Relaxed crystal structures

ScTiSi (I4/mmm), relaxed in r2SCAN:
{"group": "I4/mmm", "cell": {"a": 3.878, "c": 14.58}, "sites": [["Sc", "4e", 0, 0, 0.1757], ["Ti", "4c", 0, 0.5, 0], ["Si", "4e", 0, 0, 0.3709]]}

YScSi (I4/mmm), relaxed in revTPSS:
{"group": "I4/mmm", "cell": {"a": 4.193, "c": 15.361}, "sites": [["Y", "4e", 0, 0, 0.177], ["Sc", "4c", 0, 0.5, 0], ["Si", "4e", 0, 0, 0.3726]]}
